Relaxed structures: W(110) on LaAlO3(11−20) (rhombohedral perovskite structure)

The metal film is strained to fit the substrate, and the learned potential PET-MAD placed it. DFT then relaxed the substrate's upper half and the film's two nearest planes, with the rest of the film rigid.

The substrate's slab alone (8 Al, 8 La and 24 O atoms), relaxed in r2SCAN+rVV10:
40
Lattice="-0.0136 5.3435 0 -7.5637 0 0 0 0 30.0861" pbc="T T F"
O -3.806 1.671 5.5
O -7.553 3.668 5.5
La -1.898 2.67 6.418
O -1.905 5.341 6.412
La -5.68 2.669 6.457
O -5.687 5.342 6.539
Al -3.764 0.216 6.594
Al -0.032 5.124 6.594
O -0.057 1.429 7.616
O -3.74 3.911 7.615
O -3.719 1.197 8.091
O -0.078 4.144 8.091
O -5.68 2.671 9.063
Al -7.558 2.665 9.187
Al -3.802 2.677 9.187
La -5.687 5.342 9.209
La -1.904 5.342 9.22
O -1.898 2.671 9.293
O -7.461 1.261 10.464
O -3.898 4.082 10.464
O -3.891 1.411 10.614
O -7.468 3.933 10.614
O -1.905 5.343 11.786
Al -3.795 0.005 11.891
La -5.68 2.671 11.869
La -1.899 2.671 11.858
Al -7.565 5.337 11.891
O -5.673 0 12.015
O -0.071 1.473 12.986
O -3.726 3.869 12.986
O -3.733 1.239 13.462
O -0.062 4.102 13.463
Al -0.025 2.452 14.483
O -5.68 2.67 14.538
Al -3.771 2.888 14.483
La -5.687 5.342 14.621
O -1.898 2.671 14.664
La -1.905 5.341 14.659
O -7.547 0.997 15.577
O -3.814 4.343 15.577

The strained film alone (24 W atoms), relaxed in r2SCAN+rVV10:
24
Lattice="-0.0136 5.3435 0 -7.5637 0 0 0 0 30.0861" pbc="T T F"
W -6.677 0.612 17.836
W -4.158 1.502 17.836
W -1.639 2.393 17.836
W -6.684 3.284 17.836
W -4.165 4.174 17.836
W -1.646 5.065 17.836
W -2.902 0.617 20.044
W -0.383 1.507 20.044
W -5.428 2.398 20.044
W -2.909 3.289 20.044
W -0.39 4.179 20.044
W -5.435 5.07 20.044
W -6.685 0.617 22.313
W -4.166 1.507 22.313
W -1.648 2.398 22.313
W -6.692 3.288 22.313
W -4.173 4.179 22.313
W -1.654 5.069 22.313
W -2.904 0.617 24.549
W -0.385 1.507 24.549
W -5.429 2.398 24.549
W -2.91 3.288 24.549
W -0.391 4.179 24.549
W -5.436 5.069 24.549
